Relaxed crystal structures

Sn(OH)Cl (C2/m), relaxed in r2SCAN+rVV10:
{"group": "C2/m", "cell": {"a": 10.932, "b": 3.823, "c": 7.422, "beta": 118.23}, "sites": [["Sn", "4i", 0.1576, 0, 0.2552], ["O", "4i", 0.2029, 0, 0.5774], ["H", "4i", 0.1243, 0, 0.6045], ["Cl", "4i", 0.4555, 0, 0.2316]]}

SO2Cl2 (Fdd2), relaxed in r2SCAN+rVV10:
{"group": "Fdd2", "cell": {"a": 14.543, "b": 9.991, "c": 5.7}, "sites": [["S", "8a", 0, 0, 0.5], ["O", "16b", 0.0781, 0.9488, 0.6208], ["Cl", "16b", 0.044, 0.1423, 0.2763]]}

(NO)(ClF2) (Cm), relaxed in r2SCAN+rVV10:
{"group": "Cm", "cell": {"a": 7.941, "b": 4.209, "c": 4.308, "beta": 109.62}, "sites": [["Cl", "2a", 0, 0, 0], ["F", "2a", 0.8311, 0, 0.2125], ["F", "2a", 0.1673, 0, 0.8053], ["N", "2a", 0.4248, 0, 0.5253], ["O", "2a", 0.5548, 0, 0.495]]}

ClO2F7 (C2), relaxed in r2SCAN+rVV10:
{"group": "C2", "cell": {"a": 8.042, "b": 4.763, "c": 7.436, "beta": 105.41}, "sites": [["Cl", "2a", 0, 0, 0], ["F", "2a", 0, 0.3384, 0], ["F", "4c", 0.1802, 0.0248, 0.1768], ["F", "4c", 0.8791, 0.0245, 0.1533], ["O", "4c", 0.9256, 0.3306, 0.4961], ["F", "4c", 0.8866, 0.5612, 0.6353]]}

ClO2F7 (C2), relaxed in r2SCAN+rVV10:
{"group": "C2", "cell": {"a": 7.732, "b": 4.978, "c": 7.484, "beta": 107.46}, "sites": [["Cl", "2a", 0, 0, 0], ["F", "2a", 0, 0.3231, 0], ["F", "4c", 0.1877, 0.0243, 0.1848], ["F", "4c", 0.8702, 0.0236, 0.1451], ["O", "4c", 0.0748, 0.7621, 0.4948], ["F", "4c", 0.0929, 0.543, 0.3455]]}

ClOF3 (P-1), relaxed in r2SCAN+rVV10:
{"group": "P-1", "cell": {"a": 4.911, "b": 6.344, "c": 5.806, "alpha": 75.6, "beta": 60.33, "gamma": 64.83}, "sites": [["Cl", "2i", 0.2013, 0.7661, 0.1836], ["O", "2i", 0.3739, 0.7023, 0.3383], ["F", "2i", 0.802, 0.8458, 0.3814], ["F", "2i", 0.1353, 0.0699, 0.1422], ["F", "2i", 0.1846, 0.4897, 0.1959]]}

(NO2F)(ClF5) (Cm), relaxed in r2SCAN+rVV10:
{"group": "Cm", "cell": {"a": 4.545, "b": 8.228, "c": 7.099, "beta": 85.08}, "sites": [["Cl", "2a", 0, 0, 0], ["F", "2a", 0.2985, 0, 0.1089], ["F", "4b", 0.8767, 0.1436, 0.1576], ["F", "4b", 0.1672, 0.1443, 0.861], ["F", "2a", 0.7449, 0, 0.639], ["N", "2a", 0.4839, 0, 0.5132], ["O", "4b", 0.4147, 0.1328, 0.4794]]}

(ClO2)PF6 (Cmm2), relaxed in r2SCAN+rVV10:
{"group": "Cmm2", "cell": {"a": 6.756, "b": 6.937, "c": 5.398}, "sites": [["P", "2a", 0, 0, 0], ["F", "4e", 0, 0.2313, 0.0087], ["F", "4d", 0.1667, 0, 0.2261], ["F", "4d", 0.171, 0, 0.7972], ["Cl", "2b", 0, 0.5, 0.3726], ["O", "4e", 0, 0.326, 0.5084]]}

(NO)(ClF2) (Pm), relaxed in r2SCAN:
{"group": "Pm", "cell": {"a": 3.924, "b": 3.617, "c": 5.659, "beta": 97.16}, "sites": [["N", "1a", 0, 0, 0], ["Cl", "1b", 0.2807, 0.5, 0.7475], ["O", "1a", 0.1614, 0, 0.171], ["F", "1b", 0.5817, 0.5, 0.0382], ["F", "1b", 0.9882, 0.5, 0.4875]]}

(ClO2)SbF6 (Cmm2), relaxed in r2SCAN+rVV10:
{"group": "Cmm2", "cell": {"a": 7.066, "b": 7.056, "c": 5.677}, "sites": [["Sb", "2a", 0, 0, 0], ["F", "4e", 0, 0.267, 0.0153], ["F", "4d", 0.1836, 0, 0.2506], ["F", "4d", 0.1914, 0, 0.7711], ["Cl", "2b", 0, 0.5, 0.3866], ["O", "4e", 0, 0.3286, 0.5151]]}

(NO2F)(ClF5) (Cmmm), relaxed in r2SCAN+rVV10:
{"group": "Cmmm", "cell": {"a": 6.57, "b": 6.81, "c": 5.391}, "sites": [["N", "2a", 0, 0, 0], ["Cl", "2c", 0.5, 0, 0.5], ["O", "4g", 0.1699, 0, 0], ["F", "4h", 0.2295, 0, 0.5], ["F", "8n", 0, 0.3157, 0.2607]]}

(NO2F)(ClF5) (Cmc21), relaxed in r2SCAN+rVV10:
{"group": "Cmc2_1", "cell": {"a": 8.234, "b": 4.516, "c": 14.241}, "sites": [["Cl", "4a", 0, 0.1289, 0], ["F", "4a", 0, 0.4499, 0.0515], ["F", "8b", 0.1432, 1.0341, 0.0791], ["F", "8b", 0.1442, 0.2731, 0.9299], ["F", "4a", 0, 0.8162, 0.8214], ["N", "4a", 0, 0.5413, 0.7569], ["O", "8b", 0.1327, 0.4684, 0.7395]]}
